Relaxed structures from a DFT study of a C vacancy near the interface of SiO2 on 4H-SiC(1-100)

They can include metastable forms and reference structures, such as a clean host or a free molecule. Learned potentials proposed many of the starting structures, and made any amorphous part.

A periodic cell (C79H4O69Si112, charge -4), relaxed in r2SCAN:
264
Lattice="12.3112 0 0 0 10.0772 0 -0.1149 0.7693 25.09" pbc="T T T"
Si 4.489 5.307 0.232
Si 7.562 5.284 0.206
C 1.419 7.204 0.234
C 4.538 7.205 0.235
H 3 10.05 0.215
Si 10.665 5.176 0.331
Si 1.423 5.314 0.322
C 10.593 7.069 0.302
C 7.588 7.065 0.407
C 6.016 4.589 1.077
C 9.097 4.569 1.138
Si 12.169 7.781 1.133
Si 6.036 2.717 1.182
Si 12.235 2.682 1.183
Si 2.978 2.809 1.169
C 12.233 4.572 1.169
C 2.97 4.701 1.21
Si 9.051 7.744 1.17
Si 2.993 7.783 1.162
Si 6.12 7.753 1.152
C 2.985 9.654 1.24
C 6.101 9.663 1.236
C 9.128 9.668 1.223
C 12.172 9.662 1.209
Si 9.113 2.733 1.25
Si 1.439 0.22 2.072
Si 4.537 0.224 2.083
Si 7.602 0.214 2.137
Si 10.655 0.203 2.118
C 1.471 2.116 2.067
C 4.491 2.126 2.067
C 7.568 2.114 2.121
C 10.684 2.103 2.084
Si 12.218 5.229 2.947
Si 6.049 5.255 2.903
Si 9.118 5.254 2.913
C 12.207 7.131 2.917
Si 2.985 5.278 2.978
C 6.038 7.149 2.967
C 9.15 7.146 2.976
C 2.98 7.167 2.954
Si 10.684 2.731 3.842
C 4.522 4.627 3.837
C 7.592 4.623 3.816
C 10.671 4.617 3.822
Si 1.437 7.781 3.83
Si 7.599 7.763 3.844
Si 10.678 7.755 3.842
Si 1.469 2.734 3.874
Si 4.511 2.738 3.879
Si 7.577 2.737 3.891
C 1.443 4.624 3.852
Si 4.525 7.783 3.854
C 10.682 9.645 3.876
C 1.445 9.67 3.851
C 4.528 9.673 3.866
C 7.603 9.658 3.894
Si 12.222 0.208 4.744
C 9.153 2.102 4.732
C 12.218 2.104 4.725
Si 2.994 0.221 4.768
Si 6.057 0.221 4.779
Si 9.149 0.204 4.758
C 2.998 2.115 4.801
C 6.034 2.115 4.801
Si 10.687 5.247 5.601
Si 1.441 5.269 5.619
Si 4.532 5.261 5.612
Si 7.617 5.27 5.588
C 10.701 7.135 5.621
C 1.438 7.158 5.611
C 4.529 7.156 5.629
C 7.63 7.155 5.617
Si 9.177 2.721 6.5
Si 12.211 2.723 6.495
C 9.163 4.612 6.484
C 12.211 4.613 6.502
C 2.961 4.677 6.484
C 6.104 4.674 6.452
Si 2.995 7.766 6.52
Si 6.084 7.768 6.51
Si 9.165 7.76 6.503
Si 12.226 7.76 6.513
C 2.99 9.646 6.53
C 6.082 9.646 6.533
C 9.174 9.643 6.526
C 12.226 9.643 6.518
Si 2.97 2.785 6.631
Si 6.095 2.788 6.625
C 1.371 2.084 7.373
C 7.694 2.082 7.361
C 10.703 2.1 7.409
Si 1.452 10.28 7.396
Si 7.631 10.279 7.388
Si 10.705 10.281 7.411
Si 4.54 10.277 7.489
Si 6.067 5.224 8.232
Si 3.025 5.219 8.281
Si 9.165 5.222 8.263
Si 12.224 5.219 8.285
C 3.004 7.115 8.296
C 6.116 7.116 8.269
C 9.179 7.116 8.281
C 12.232 7.113 8.299
Si 4.551 2.482 8.429
Si 1.454 2.668 9.132
Si 7.615 2.677 9.117
C 4.566 4.575 9.101
C 7.618 4.578 9.089
Si 10.714 2.705 9.194
C 1.446 4.57 9.15
C 10.69 4.598 9.219
Si 1.473 7.734 9.163
Si 4.582 7.679 9.174
Si 7.64 7.74 9.157
Si 10.697 7.742 9.189
C 4.557 9.51 9.203
C 1.452 9.609 9.173
C 7.656 9.614 9.159
C 10.724 9.631 9.195
C 3.031 1.991 9.819
C 6.056 2.014 9.859
C 9.169 2.065 10.029
Si 3.028 10.206 10.007
Si 6.09 10.242 9.989
C 12.251 2.086 10.127
Si 9.182 10.264 10.053
Si 12.26 10.262 10.099
Si 7.617 5.207 10.823
Si 4.613 5.146 10.9
Si 1.458 5.207 10.904
C 1.488 7.1 10.945
C 7.66 7.108 10.948
Si 10.689 5.238 11.018
C 4.639 7.045 10.957
C 10.691 7.134 11.006
Si 3.041 2.648 11.505
Si 6.026 2.632 11.586
C 3.006 4.543 11.716
Si 9.179 2.661 11.786
C 6.176 4.504 11.815
C 9.094 4.538 11.766
Si -0.048 7.743 11.819
Si 3.091 7.658 11.778
Si 6.144 7.759 11.835
C 3.05 9.527 11.808
C 6.119 9.631 11.769
Si -0.033 2.728 11.929
C 12.238 4.627 11.935
Si 9.154 7.795 11.872
C -0.034 9.605 11.912
C 9.204 9.672 11.853
C 4.503 2.055 12.528
C 1.614 2.019 12.626
C 7.556 2.087 12.589
Si 4.575 10.248 12.629
C 10.708 2.069 12.732
Si 1.571 10.191 12.708
Si 7.616 10.302 12.66
Si 10.748 10.273 12.803
O 8.657 4.908 13.138
O 3.234 6.894 13.249
O 12.229 7.084 13.329
Si 2.977 5.289 13.414
Si 7.105 4.4 13.468
O 6.377 7.472 13.48
O 8.974 7.54 13.514
Si 0.077 5.482 13.606
H 10.634 2.46 13.755
O 7.25 2.793 13.849
O 2.14 2.492 13.925
H 4.612 9.828 14.049
Si 3.784 2.747 14.054
O 1.555 5.195 14.185
O 7.605 9.705 14.192
O 4.013 4.375 14.285
Si 7.656 8.074 14.332
O 1.774 9.694 14.259
O 10.861 9.826 14.393
O 6.659 5.092 14.83
O 11.391 5.098 14.825
O 4.259 2.07 15.427
Si 1.847 8.982 15.708
O 2.856 7.705 15.864
O 7.697 7.8 15.931
Si 11.252 9.375 15.901
O 0.315 8.514 15.993
O 11.102 3.056 16.402
Si 11.389 4.654 16.374
Si 6.186 5.151 16.361
O 5.182 6.419 16.444
O 10.058 8.548 16.569
Si 4.261 2.835 16.849
O 2.365 10.078 16.802
O 11.519 0.572 16.858
O 5.543 3.784 16.936
Si 4.123 7.54 16.894
O 3.008 3.849 17.008
O 4.74 9.064 17.038
O 0.509 4.891 17.14
O 7.523 5.215 17.223
O 10.201 5.393 17.157
Si 8.594 8.317 17.219
Si 11.765 2.018 17.453
O 1.019 2.379 17.659
Si 3.708 10.149 17.736
Si 1.615 3.885 17.8
O 4.25 1.596 17.892
O 7.99 9.662 17.915
Si 8.852 5.507 18.05
O 8.729 7.119 18.337
O 3.579 7.138 18.362
O 11.13 2.255 18.91
O 8.929 4.389 19.225
O 3.416 9.615 19.228
O 1.955 4.266 19.33
O 9.861 9.83 19.548
Si 8.251 10.196 19.474
O 8.083 1.782 19.709
Si 3.775 8.077 19.705
O 0.003 8.399 19.989
O 5.254 7.972 20.231
Si 8.644 3.216 20.355
O 7.259 9.375 20.418
Si 11.398 2.233 20.515
Si 11.086 9.374 20.517
O 2.541 7.628 20.657
Si 1.337 4.421 20.823
O 0.629 5.881 20.883
O 11.764 0.72 20.962
O 0.26 3.228 20.991
Si 0.966 7.477 20.965
O 10.015 2.789 21.119
O 6.915 6.456 21.234
Si 6.58 8.102 21.389
O 7.799 4.006 21.503
O 10.399 8.505 21.629
O 2.501 4.194 21.952
Si 7.817 5.513 22.196
O 9.317 6.194 22.265
O 0.693 7.971 22.477
O 7.921 8.357 22.495
O 5.461 8.263 22.612
Si 9.398 7.798 22.663
O 2.933 9.033 23.197
Si 2.734 4.544 23.526
Si 1.395 8.826 23.652
Si 4.486 8.903 23.677
O 0.701 10.321 23.699
O 7.342 5.42 23.754
O 4.067 5.455 23.798
O 4.947 10.485 23.778
O 7.595 0.877 23.915
O 10.434 0.89 23.906
O 1.423 5.438 23.904
H 10.652 5.488 24.028
O 10.288 8.174 23.992
Si 6.128 1.097 24.63
Si 11.921 1.059 24.589
O 2.821 3.291 24.598
Si 9.01 1.201 24.653
O 5.904 2.713 24.805
O 12.172 2.679 24.787
O 9.01 2.828 24.849

A periodic cell (C79H4O69Si112, charge -4), relaxed in r2SCAN:
264
Lattice="12.3112 0 0 0 10.0772 0 -0.1149 0.7693 25.09" pbc="T T T"
Si 4.468 5.277 0.227
Si 7.541 5.253 0.207
C 1.393 7.176 0.227
C 4.518 7.175 0.228
H 2.977 10.012 0.191
Si 10.627 5.144 0.335
Si 1.393 5.285 0.313
C 10.569 7.036 0.3
C 7.572 7.033 0.398
Si 2.947 2.775 1.135
C 5.995 4.555 1.069
Si 6.103 7.718 1.144
Si 12.143 7.75 1.127
Si 6.018 2.68 1.163
Si 12.188 2.653 1.158
C 9.065 4.533 1.151
C 12.2 4.544 1.163
C 2.943 4.668 1.196
Si 9.03 7.709 1.171
Si 2.971 7.751 1.152
C 2.96 9.622 1.218
C 6.085 9.627 1.22
C 9.109 9.632 1.216
C 12.141 9.633 1.192
Si 9.078 2.695 1.263
Si 1.411 0.192 2.041
C 1.425 2.088 2.01
C 4.463 2.09 2.012
Si 4.518 0.19 2.055
Si 7.583 0.173 2.13
Si 10.63 0.172 2.114
C 7.535 2.073 2.131
C 10.652 2.073 2.093
Si 6.024 5.212 2.904
Si 9.083 5.209 2.933
Si 12.187 5.201 2.945
C 2.96 7.13 2.94
C 12.184 7.102 2.912
Si 2.963 5.242 2.966
C 6.024 7.106 2.957
C 9.133 7.102 2.978
Si 1.415 2.709 3.803
Si 4.488 2.688 3.823
C 1.416 4.601 3.843
C 4.496 4.587 3.829
C 7.552 4.569 3.836
C 10.644 4.584 3.833
Si 4.511 7.747 3.834
Si 7.584 7.705 3.846
Si 10.659 7.722 3.842
Si 1.419 7.751 3.812
C 1.42 9.637 3.821
C 4.511 9.628 3.833
Si 7.511 2.683 3.922
Si 10.643 2.698 3.857
C 7.599 9.603 3.879
C 10.666 9.615 3.875
C 2.923 2.082 4.649
Si 2.974 0.197 4.706
Si 6.05 0.176 4.742
Si 12.211 0.186 4.729
C 12.197 2.082 4.716
Si 9.129 0.169 4.757
C 5.959 2.046 4.791
C 9.11 2.065 4.752
Si 4.522 5.232 5.61
Si 7.55 5.164 5.629
Si 10.662 5.212 5.611
Si 1.429 5.253 5.616
C 1.44 7.144 5.603
C 4.53 7.127 5.609
C 7.625 7.064 5.622
C 10.699 7.107 5.629
Si 3.101 2.776 6.4
Si 9.096 2.679 6.529
Si 12.249 2.71 6.485
C 6.003 4.571 6.516
C 9.136 4.572 6.509
C 12.207 4.6 6.509
C 2.953 4.671 6.492
Si 6.099 7.709 6.485
Si 9.156 7.725 6.5
Si 3.012 7.762 6.49
Si 12.232 7.755 6.504
C 6.141 9.546 6.478
C 3.017 9.64 6.485
C 9.181 9.613 6.528
C 12.247 9.643 6.513
Si 5.533 2.559 6.774
C 1.508 2.1 7.338
Si 4.643 10.293 7.317
C 7.584 2.039 7.406
C 10.714 2.089 7.408
Si 1.5 10.286 7.364
Si 7.632 10.263 7.383
Si 10.716 10.27 7.402
Si 6.084 5.229 8.242
Si 3.038 5.247 8.284
Si 9.171 5.218 8.273
Si 12.24 5.232 8.282
C 3.04 7.141 8.291
C 6.132 7.119 8.277
C 9.193 7.115 8.293
C 12.257 7.128 8.302
Si 4.734 2.787 9
Si 1.516 2.71 9.093
Si 7.65 2.686 9.122
C 7.629 4.588 9.12
C 4.607 9.619 9.133
Si 10.745 2.713 9.185
C 1.475 4.602 9.158
C 10.712 4.608 9.223
C 4.59 4.671 9.233
Si 4.617 7.75 9.153
Si 1.504 7.763 9.155
Si 7.657 7.751 9.167
Si 10.716 7.753 9.187
C 1.499 9.648 9.16
C 7.673 9.625 9.176
C 10.75 9.641 9.197
C 3.115 2.073 9.834
C 6.143 2.072 10.037
Si 3.083 10.253 9.975
Si 6.126 10.28 10.008
C 0.004 2.109 10.103
C 9.205 2.083 10.05
Si -0.016 10.283 10.082
Si 9.208 10.28 10.056
Si 1.488 5.248 10.913
Si 7.645 5.234 10.853
C 1.519 7.141 10.945
Si 4.648 5.254 11.003
Si 10.718 5.262 11.015
C 4.668 7.139 10.973
C 7.681 7.135 10.966
C 10.715 7.157 11.009
Si 3.079 2.712 11.552
Si 6.091 2.688 11.738
Si 9.221 2.691 11.805
C 3.033 4.602 11.758
C 9.132 4.567 11.783
Si 3.112 7.72 11.784
Si -0.025 7.774 11.815
C 3.085 9.591 11.789
C 6.153 9.684 11.792
Si 0.004 2.761 11.908
C 6.216 4.564 11.897
C -0.04 4.659 11.935
Si 6.18 7.815 11.856
Si 9.18 7.823 11.883
C -0.001 9.636 11.902
C 9.232 9.701 11.864
C 1.639 2.061 12.622
C 4.527 2.103 12.586
Si 4.602 10.291 12.649
C 7.623 2.132 12.677
C 10.758 2.098 12.725
Si 1.599 10.232 12.697
Si 7.66 10.341 12.697
Si 10.783 10.303 12.797
O 8.729 4.951 13.162
O 3.248 6.951 13.257
O 12.244 7.115 13.326
Si 7.186 4.46 13.534
Si 2.985 5.349 13.453
O 6.401 7.507 13.497
O 8.999 7.569 13.526
Si 0.088 5.515 13.61
H 10.704 2.491 13.749
O 2.138 2.547 13.927
O 7.346 2.855 13.938
Si 3.78 2.798 14.097
H 4.624 9.845 14.061
O 1.563 5.253 14.215
O 1.809 9.736 14.246
O 7.636 9.726 14.219
O 4.018 4.426 14.324
Si 7.685 8.095 14.352
O 10.887 9.857 14.386
O 11.393 5.113 14.814
O 6.734 5.152 14.892
O 4.242 2.099 15.459
Si 1.866 9.023 15.7
O 2.876 7.748 15.851
O 7.721 7.806 15.948
Si 11.269 9.399 15.894
O 0.337 8.545 15.973
O 11.094 3.069 16.396
Si 11.372 4.667 16.364
Si 6.191 5.195 16.403
O 5.18 6.456 16.448
O 10.078 8.566 16.558
O 2.373 10.116 16.8
O 11.528 0.589 16.858
Si 4.253 2.871 16.879
O 5.538 3.816 16.939
Si 4.126 7.579 16.9
O 3.002 3.889 17.017
O 0.487 4.914 17.138
O 10.165 5.398 17.122
O 4.743 9.102 17.057
Si 8.623 8.333 17.23
O 7.48 5.265 17.33
Si 11.762 2.037 17.451
O 1.016 2.405 17.641
Si 1.599 3.913 17.796
Si 3.704 10.182 17.754
O 4.241 1.632 17.921
O 8.001 9.674 17.913
Si 8.86 5.53 18.079
O 8.78 7.146 18.357
O 3.561 7.168 18.354
O 11.133 2.265 18.911
O 8.97 4.399 19.238
O 3.399 9.636 19.238
O 1.937 4.282 19.325
Si 8.246 10.205 19.477
O 9.856 9.844 19.554
O 8.078 1.792 19.7
Si 3.759 8.093 19.708
O -0.015 8.4 19.983
O 5.241 7.983 20.223
Si 8.646 3.219 20.356
O 7.249 9.378 20.411
Si 11.394 2.232 20.518
Si 11.077 9.378 20.522
O 2.522 7.632 20.649
Si 1.32 4.428 20.819
O 0.606 5.883 20.872
O 11.765 0.72 20.961
O 0.251 3.23 20.991
Si 0.947 7.477 20.959
O 10.009 2.776 21.125
O 6.901 6.453 21.222
Si 6.568 8.1 21.386
O 7.786 4.005 21.489
O 10.385 8.512 21.632
O 2.493 4.201 21.932
Si 7.802 5.511 22.188
O 9.303 6.19 22.248
O 0.67 7.959 22.471
O 7.907 8.351 22.487
O 5.445 8.242 22.606
Si 9.384 7.79 22.66
O 2.912 9.006 23.193
Si 2.714 4.532 23.511
O 7.332 5.405 23.745
Si 1.373 8.806 23.651
Si 4.466 8.876 23.674
O 0.679 10.3 23.692
O 4.048 5.436 23.789
O 4.926 10.459 23.769
O 7.579 0.839 23.899
O 10.401 0.853 23.885
O 1.396 5.418 23.891
H 10.599 5.452 24.032
O 10.273 8.147 23.991
Si 11.884 1.03 24.573
Si 6.115 1.064 24.616
Si 8.987 1.166 24.648
O 2.791 3.265 24.561
O 5.907 2.682 24.783
O 12.107 2.654 24.76
O 8.984 2.791 24.859

A periodic cell (C79H4O69Si112, charge -3, net moment 1 μB), relaxed in r2SCAN:
264
Lattice="12.3112 0 0 0 10.0772 0 -0.1149 0.7693 25.09" pbc="T T T"
Si 7.627 5.17 0.209
Si 4.534 5.284 0.196
C 7.763 7.077 0.214
C 1.496 7.192 0.247
C 4.611 7.201 0.165
H 3.047 10.046 0.192
Si 1.484 5.299 0.331
Si 10.752 5.152 0.367
C 10.747 7.045 0.378
C 9.157 4.548 1.132
C 6.078 4.584 1.06
Si 6.166 7.782 1.083
Si -0.007 2.658 1.178
Si 6.096 2.697 1.17
Si 9.182 2.704 1.247
Si 3.036 2.788 1.154
C 12.304 4.545 1.176
C 3.039 4.686 1.191
Si 3.061 7.775 1.159
Si 9.217 7.767 1.213
Si 12.284 7.77 1.202
C 3.051 9.642 1.213
C 12.24 9.648 1.202
C 6.169 9.664 1.177
C 9.194 9.662 1.191
C 1.534 2.099 2.044
C 4.555 2.115 2.032
Si 1.509 0.209 2.07
Si 4.594 0.219 2.063
Si 7.664 0.204 2.119
Si 10.728 0.195 2.115
C 7.634 2.098 2.085
C 10.747 2.089 2.073
Si 6.11 5.224 2.906
Si 9.181 5.217 2.934
C 3.058 7.147 2.929
C 6.152 7.126 2.864
C 9.21 7.116 2.95
C 12.29 7.11 2.946
Si 12.29 5.206 2.965
Si 3.053 5.256 2.974
Si 10.745 2.709 3.848
C 1.513 4.603 3.842
C 4.588 4.608 3.818
C 7.65 4.6 3.804
C 10.731 4.598 3.815
Si 10.75 7.739 3.85
Si 1.516 7.764 3.845
Si 4.605 7.771 3.815
Si 7.668 7.752 3.833
C 1.507 9.649 3.832
C 4.598 9.653 3.825
Si 1.535 2.711 3.867
Si 4.574 2.712 3.876
Si 7.635 2.709 3.881
C 7.667 9.637 3.858
C 10.739 9.627 3.858
Si 3.055 0.21 4.749
Si 12.286 0.194 4.738
C 6.112 2.089 4.744
C 9.207 2.085 4.716
C 12.28 2.087 4.71
Si 6.121 0.212 4.758
Si 9.203 0.19 4.75
C 3.049 2.089 4.751
Si 1.51 5.243 5.626
Si 4.589 5.236 5.611
Si 7.656 5.243 5.597
Si 10.739 5.226 5.608
C 1.5 7.137 5.604
C 4.599 7.141 5.579
C 7.681 7.133 5.587
C 10.747 7.117 5.609
C 6.144 4.656 6.448
Si -0.026 2.707 6.494
Si 9.202 2.704 6.5
C 9.208 4.598 6.475
C 12.267 4.599 6.491
C 3.03 4.661 6.477
Si -0.03 7.75 6.503
Si 3.061 7.76 6.499
Si 6.133 7.762 6.49
Si 9.207 7.75 6.492
C 3.043 9.627 6.496
C 6.137 9.626 6.498
C 9.218 9.632 6.508
C 12.276 9.632 6.501
Si 3.158 2.743 6.637
Si 6.011 2.742 6.629
C 7.701 2.075 7.343
Si 4.59 0.27 7.423
C 1.461 2.076 7.35
C 10.75 2.094 7.39
Si 1.513 10.278 7.374
Si 7.665 10.279 7.371
Si 10.75 10.275 7.395
Si 6.104 5.217 8.226
Si 3.073 5.213 8.272
Si 9.199 5.217 8.258
Si 12.27 5.215 8.277
C -0.039 7.11 8.285
C 3.054 7.115 8.274
C 6.151 7.115 8.25
C 9.212 7.113 8.266
Si 4.595 2.586 8.576
Si 1.509 2.667 9.109
Si 7.636 2.678 9.101
C 1.491 4.571 9.14
C 4.607 4.6 9.137
C 7.652 4.579 9.086
Si 1.519 7.738 9.144
Si 7.669 7.745 9.143
C 7.684 9.619 9.145
Si 10.75 2.704 9.178
C 10.726 4.598 9.206
Si 4.621 7.707 9.15
Si 10.731 7.742 9.173
C 4.595 9.546 9.162
C 1.495 9.613 9.155
C 10.755 9.631 9.175
C 3.066 2.003 9.855
C 6.093 2.031 9.901
C 9.198 2.072 10.016
Si 3.07 10.22 9.992
Si 6.116 10.258 9.98
Si 9.208 10.27 10.034
C -0.021 2.09 10.103
Si -0.019 10.266 10.07
Si 7.64 5.214 10.821
Si 1.491 5.214 10.893
Si 4.643 5.178 10.918
C 1.518 7.108 10.93
C 4.664 7.075 10.947
C 7.682 7.116 10.938
Si 10.714 5.244 11.006
C 10.713 7.139 10.992
Si 3.062 2.663 11.524
Si 6.053 2.646 11.618
C 3.034 4.556 11.725
Si 9.201 2.672 11.776
C 6.202 4.52 11.829
C 9.118 4.549 11.766
Si -0.024 7.749 11.798
Si 3.116 7.674 11.769
Si 6.164 7.777 11.82
C 3.07 9.54 11.8
C 6.139 9.647 11.764
C 9.219 9.68 11.836
Si -0.01 2.736 11.903
C -0.048 4.634 11.92
Si 9.174 7.803 11.861
C -0.022 9.611 11.881
C 1.625 2.037 12.615
C 4.522 2.067 12.558
C 7.587 2.103 12.607
Si 4.592 10.257 12.629
C 10.734 2.077 12.711
Si 1.573 10.215 12.66
Si 7.637 10.319 12.653
Si 10.758 10.283 12.771
O 8.683 4.925 13.143
O 3.26 6.9 13.239
O 12.246 7.091 13.314
Si 2.988 5.3 13.415
Si 7.132 4.415 13.473
O 6.384 7.477 13.469
O 8.984 7.552 13.512
Si 0.091 5.489 13.587
H 10.664 2.467 13.735
O 2.127 2.496 13.93
O 7.297 2.813 13.873
H 4.622 9.823 14.047
Si 3.769 2.753 14.067
O 1.564 5.213 14.188
O 1.693 9.726 14.22
O 7.619 9.715 14.187
O 4.001 4.38 14.318
Si 7.657 8.086 14.312
O 10.817 9.828 14.369
O 6.644 5.098 14.837
O 11.393 5.094 14.804
O 4.187 2.069 15.463
Si 1.75 8.999 15.641
O 2.782 7.74 15.742
O 7.652 7.811 15.923
Si 11.184 9.41 15.881
O 0.231 8.517 15.981
Si 6.106 5.149 16.341
Si 11.338 4.686 16.355
O 5.078 6.407 16.448
O 11.022 3.098 16.46
O 9.96 8.675 16.621
O 2.274 10.092 16.744
O 11.509 0.611 16.814
Si 3.988 7.524 16.809
Si 4.189 2.837 16.875
O 5.478 3.783 16.948
O 2.951 3.861 17.092
O 10.126 5.45 17.094
O 4.627 9.025 17.08
O 0.443 4.93 17.155
Si 8.499 8.347 17.223
O 7.413 5.259 17.252
Si 11.699 2.033 17.469
O 0.937 2.422 17.726
Si 3.589 10.153 17.694
Si 1.534 3.928 17.838
O 4.171 1.576 17.911
Si 8.787 5.531 17.997
O 7.775 9.635 17.965
O 3.265 7.105 18.21
O 8.661 7.139 18.338
O 11.033 2.155 18.933
O 8.88 4.365 19.147
O 3.198 9.602 19.176
O 1.818 4.334 19.379
Si 3.344 8.024 19.544
Si 8.021 10.201 19.498
O 9.597 9.8 19.621
O 7.89 1.788 19.784
O 4.824 7.783 20.137
Si 8.555 3.257 20.319
O 11.704 8.173 20.348
Si 11.282 2.174 20.534
O 2.092 7.619 20.458
O 7.016 9.319 20.475
Si 10.676 9.384 20.751
Si 1.218 4.352 20.882
O 11.54 0.655 21.043
O 0.2 3.099 21.015
O 9.904 2.803 21.099
O 0.4 5.752 21.054
Si 0.624 7.361 21.078
Si 6.106 8.073 21.079
O 6.925 6.677 21.24
O 7.779 4.19 21.434
O 9.676 8.982 21.941
O 2.441 4.158 21.954
Si 7.801 5.658 22.174
O 9.241 6.442 22.327
O 5.473 8.35 22.527
O 0.634 7.918 22.575
Si 9.376 7.899 23.078
O 2.938 8.983 23.121
Si 2.747 4.522 23.516
Si 4.474 8.938 23.641
O 7.321 5.48 23.716
Si 1.411 8.805 23.672
O 0.759 10.314 23.685
O 4.979 10.501 23.741
O 4.098 5.435 23.756
O 7.646 0.907 23.872
O 10.492 0.881 23.898
O 1.46 5.441 23.905
O 7.993 8.237 23.895
H 10.691 5.517 24.04
O 10.655 8.132 24.043
Si 11.981 1.047 24.588
Si 6.173 1.126 24.587
Si 9.069 1.215 24.627
O 2.863 3.272 24.576
O -0.091 2.666 24.77
O 5.957 2.735 24.763
O 9.078 2.838 24.823
